Relaxed surfaces of Ca6SrPd3O12 (P2/c)

Miller indices refer to the conventional cell with roughly a = 9.2 Å, b = 9.4 Å, c = 6.5 Å, beta = 90.6°. A slab's termination, or an adsorbate's site, needn't be the most stable one. Unless it was free, the lattice is the bulk crystal's, which may come from another functional.

A (11-1) slab (36 Ca, 72 O, 18 Pd and 6 Sr atoms), relaxed in r2SCAN:
132
Lattice="11.258 0 0 -3.7011 10.7944 0 0 0 28.2355" pbc="T T F"
O 9.925 0.183 7.914
Sr 6.537 2.504 7.93
O -0.687 5.311 7.877
O 2.556 5.645 7.888
O 3.164 10.697 7.87
Ca 6.664 8.451 8.018
Ca 2.89 3.116 8.066
Ca -1.082 7.673 8.05
Ca -0.904 2.662 8.438
Ca 2.835 8.075 8.395
O 4.348 1.364 8.485
O -2.571 9.365 8.477
O 4.837 4.031 8.604
O 8.042 6.696 8.623
O 1.196 1.663 8.798
O 8.4 3.681 8.752
O 4.979 6.997 8.828
O 0.745 9.04 8.77
Pd 4.716 10.271 9.057
Ca -0.913 10.749 9.223
Pd 0.022 0.078 9.413
Pd 9.333 5.323 9.425
Ca 0.93 5.492 9.447
Pd 3.777 5.474 9.441
Pd 1.847 10.789 9.377
Pd 6.545 6.054 9.825
O 6.338 9.425 10.091
O 6.532 1.521 10.173
O 2.587 4.006 10.179
O -0.835 6.929 10.175
O 3.177 9.544 10.272
O 10.261 1.428 10.43
O -0.65 4.15 10.441
O 2.597 6.83 10.471
Ca 4.668 2.773 10.753
Ca 8.425 8.188 10.782
O 4.339 0.064 11.001
O 5.043 5.374 11.04
O 8.065 5.488 11.038
O -2.439 10.588 10.978
Sr 8.384 2.875 11.147
Ca 0.883 8.383 11.148
Ca 0.952 2.441 11.229
Ca 4.698 7.895 11.177
Ca 6.483 0.237 12.326
Ca 2.797 5.205 12.406
Ca -0.991 5.664 12.358
O 3.049 2.588 12.518
Sr 6.557 10.676 12.468
O 6.194 3.032 12.559
O 6.832 8.002 12.559
O -1.34 8.289 12.594
Ca -0.925 10.785 12.811
Ca 6.532 5.422 12.876
O 1.076 6.76 13.048
O 4.345 9.328 13.032
O 8.383 1.314 13.15
O 0.511 3.973 13.207
O 0.856 1.178 13.399
O 1.185 9.59 13.395
O 8.692 4.169 13.461
O 4.46 6.533 13.506
Pd 8.403 7.566 13.791
Pd 1.84 2.733 14.117
Pd 7.418 2.74 14.118
Ca 2.772 8.058 14.052
Pd -0.016 8.153 14.118
Pd 5.562 8.159 14.119
Ca 4.63 2.835 14.183
Pd -1.001 3.327 14.444
O 2.943 4.359 14.729
O 6.217 1.303 14.84
O -1.29 6.723 14.775
O 6.546 9.714 14.837
O 6.891 6.919 15.028
O -0.981 9.579 15.085
O 3.058 1.565 15.203
O 6.326 4.132 15.187
Ca 8.328 0.108 15.425
Ca 0.87 5.47 15.36
O 8.743 2.604 15.641
O 0.57 2.891 15.676
O 1.208 7.86 15.676
O 4.353 8.304 15.717
Sr 0.845 0.217 15.767
Ca 4.605 5.688 15.83
Ca 8.393 5.228 15.877
Ca 0.92 10.655 15.91
Ca 6.45 8.451 17.006
Ca 6.519 2.509 17.087
Ca 2.704 2.997 17.059
Sr -0.982 8.017 17.089
O 6.764 0.034 17.234
O -0.663 5.405 17.197
O 2.359 5.519 17.196
O 9.841 0.304 17.257
Ca 10.235 2.704 17.454
Ca 2.735 8.119 17.482
O 4.806 4.062 17.765
O 8.053 6.743 17.795
O -2.859 9.465 17.805
O 4.225 1.348 17.964
O 1.064 1.468 18.145
O 8.238 3.963 18.06
O 4.815 6.886 18.057
O 0.87 9.371 18.063
Pd 0.857 4.839 18.41
Pd 11.081 0.02 18.822
Pd 3.625 5.418 18.795
Ca 6.472 5.401 18.788
Pd 9.327 5.57 18.811
Pd 5.555 0.103 18.859
Ca 8.316 0.143 19.012
Pd 2.687 0.622 19.178
O 2.423 3.896 19.407
O 6.206 9.23 19.438
O 6.657 1.852 19.466
O -0.998 7.211 19.484
O -0.64 4.197 19.612
O 2.565 6.861 19.631
O 9.974 1.527 19.759
Ca 4.567 2.818 19.84
Ca 8.306 8.23 19.797
O 3.054 9.529 19.751
Ca 0.738 2.442 20.217
Ca 8.484 3.22 20.185
Ca 4.512 7.776 20.169
O 4.846 5.248 20.347
Sr 0.865 8.388 20.306
O -2.523 10.71 20.321
O 4.238 0.195 20.365
O 8.089 5.582 20.358

A (010) slab (24 Ca, 48 O, 12 Pd and 4 Sr atoms), relaxed in r2SCAN:
88
Lattice="6.5241 0 0 -0.1374 9.2711 0 0 0 32.8577" pbc="T T F"
O 3.697 3.213 7.688
O 5.951 6.059 7.688
Ca 5.509 1.788 7.997
Ca 4.139 7.484 7.997
Sr 1.562 4.636 8.056
O 3.699 0.523 8.63
O 5.95 8.748 8.63
O 1.155 2.247 8.817
O 1.969 7.024 8.817
Ca 1.631 0 9.345
Pd 3.129 2.33 9.36
Pd -0.004 6.942 9.36
O 5.011 2.585 10.102
Pd 4.824 4.636 10.056
O 4.638 6.686 10.102
O 2.851 4.13 10.248
O 0.273 5.142 10.248
Ca 4.893 0 10.734
O 2.637 1.301 11.103
Ca 0.716 2.919 11.116
Ca 2.409 6.352 11.116
O 0.488 7.97 11.103
O 6.023 1.249 12.372
Ca 3.955 2.942 12.382
Ca 5.693 6.329 12.382
O 3.625 8.022 12.372
Ca 1.631 0 12.754
O 6.138 4.071 13.159
O 3.511 5.2 13.159
Pd 1.562 4.636 13.414
O 1.843 2.603 13.459
O 1.281 6.668 13.459
Ca 4.893 0 14.017
Pd 6.465 2.305 14.092
Pd 3.184 6.966 14.092
O 4.53 2.16 14.592
O 5.118 7.111 14.592
O 0.36 0.57 15.013
O 2.764 8.702 15.013
Sr 4.824 4.636 15.449
Ca 2.441 1.706 15.747
Ca 0.683 7.566 15.747
O 0.388 3.196 15.794
O 2.736 6.075 15.794
Ca 5.703 1.706 17.11
O 3.65 3.196 17.064
O 5.998 6.075 17.064
Ca 3.945 7.566 17.11
Sr 1.562 4.636 17.409
O 3.622 0.57 17.845
O 6.026 8.702 17.845
O 1.268 2.16 18.266
O 1.856 7.111 18.266
Ca 1.631 0 18.84
Pd 3.203 2.305 18.766
Pd -0.079 6.966 18.766
O 5.105 2.603 19.399
Pd 4.824 4.636 19.443
O 4.543 6.668 19.399
O 2.876 4.071 19.699
O 0.249 5.2 19.699
Ca 4.893 0 20.104
O 2.761 1.249 20.486
Ca 0.693 2.942 20.475
Ca 2.431 6.329 20.475
O 0.363 8.022 20.486
Ca 3.978 2.919 21.742
Ca 5.671 6.352 21.742
O 5.899 1.301 21.754
O 3.75 7.97 21.754
Ca 1.631 0 22.124
O 6.113 4.13 22.61
O 3.535 5.142 22.61
O 1.749 2.585 22.755
Pd 1.562 4.636 22.802
O 1.376 6.686 22.755
Ca 4.893 0 23.513
Pd 6.391 2.33 23.497
Pd 3.258 6.942 23.497
O 4.417 2.247 24.041
O 5.231 7.024 24.041
O 0.437 0.523 24.228
O 2.688 8.748 24.228
Sr 4.824 4.636 24.801
Ca 2.247 1.788 24.86
Ca 0.877 7.484 24.86
O 0.435 3.213 25.17
O 2.689 6.059 25.17
